Relaxed structures: F-43m ZnSe(110) on F-43m LiZnP(110)

1 cell of ZnSe(110) on 1 of LiZnP(110), with [1-10] along [1-10]; the film is strained by +0.8% and +0.8% in the plane and −0.4% along its normal. The learned potential PET-MAD placed the film on the substrate, for up to three pairs of terminations. DFT then relaxed up to 6 Å on each side of the interface, with the rest of the substrate held and the rest of the film rigid, and the same atoms of each slab alone.

The interface (11 Li, 11 P, 10 Se and 21 Zn atoms), relaxed in r2SCAN+rVV10:
53
Lattice="4.023 0 0 0 5.6894 0 0 0 53.76" pbc="T T F"
Li 0.002 5.625 6.742
P 2.013 1.413 6.933
Zn 0 2.505 7.375
Zn 2.013 0.046 8.928
P 0.001 4.304 8.928
Li 2.012 2.892 9.03
P 2.012 1.417 10.985
Zn 0 2.832 10.978
Li 0.002 5.682 10.968
Zn 2.011 0 12.973
Li 2.011 2.845 12.973
P 0 4.267 12.973
Li 0 0 14.985
P 2.011 1.422 14.985
Zn 0 2.845 14.985
Zn 2.011 0 16.996
Li 2.011 2.845 16.996
P 0 4.267 16.996
Li 0 0 19.008
P 2.011 1.422 19.008
Zn 0 2.845 19.008
Zn 2.011 0 21.019
Li 2.011 2.845 21.019
P 0 4.267 21.019
P 2.01 1.419 23.024
Zn 4.022 2.836 23.018
Li 4.022 5.682 23.026
Zn 2.009 0.008 25.046
Li 2.01 2.846 25.02
P 4.021 4.261 25.03
Li 4.019 0.021 26.976
P 2.008 1.448 27.045
Zn 4.02 2.792 27.002
Zn 2.007 0.101 28.994
Se 4.019 4.298 29.052
Se 2.005 1.469 31.031
Zn 4.016 2.861 31.05
Zn 2.004 0.033 33.006
Se 4.016 4.32 33.01
Se 2.004 1.471 34.989
Zn 4.015 2.882 34.989
Zn 2.004 0.038 36.975
Se 4.015 4.316 36.975
Se 2.004 1.471 38.962
Zn 4.015 2.882 38.962
Zn 2.004 0.038 40.949
Se 4.015 4.316 40.949
Se 2.005 1.454 42.949
Zn 4.018 2.873 42.909
Se 4.016 4.317 44.902
Zn 2.006 0.045 44.99
Zn 4.013 2.468 46.422
Se 2.003 1.349 47.043

The strained slab of F-43m ZnSe(110) alone (10 Se and 10 Zn atoms), relaxed in r2SCAN+rVV10:
20
Lattice="4.023 0 0 0 5.6894 0 0 0 32" pbc="T T F"
Se 4.013 4.186 6.926
Zn 2 5.304 7.547
Zn 4.016 2.882 8.978
Se 2.003 1.464 9.067
Se 4.014 4.29 11.02
Zn 2.005 0.02 11.059
Se 2.002 1.464 13.02
Zn 4.014 2.875 13.02
Zn 2.002 0.03 15.007
Se 4.014 4.309 15.007
Se 2.002 1.464 16.993
Zn 4.014 2.875 16.993
Zn 2.002 0.03 18.98
Se 4.014 4.309 18.98
Zn 4.016 2.865 20.94
Se 2.003 1.446 20.98
Se 4.014 4.31 22.933
Zn 2.005 0.037 23.021
Zn 4.011 2.46 24.453
Se 2.001 1.342 25.074
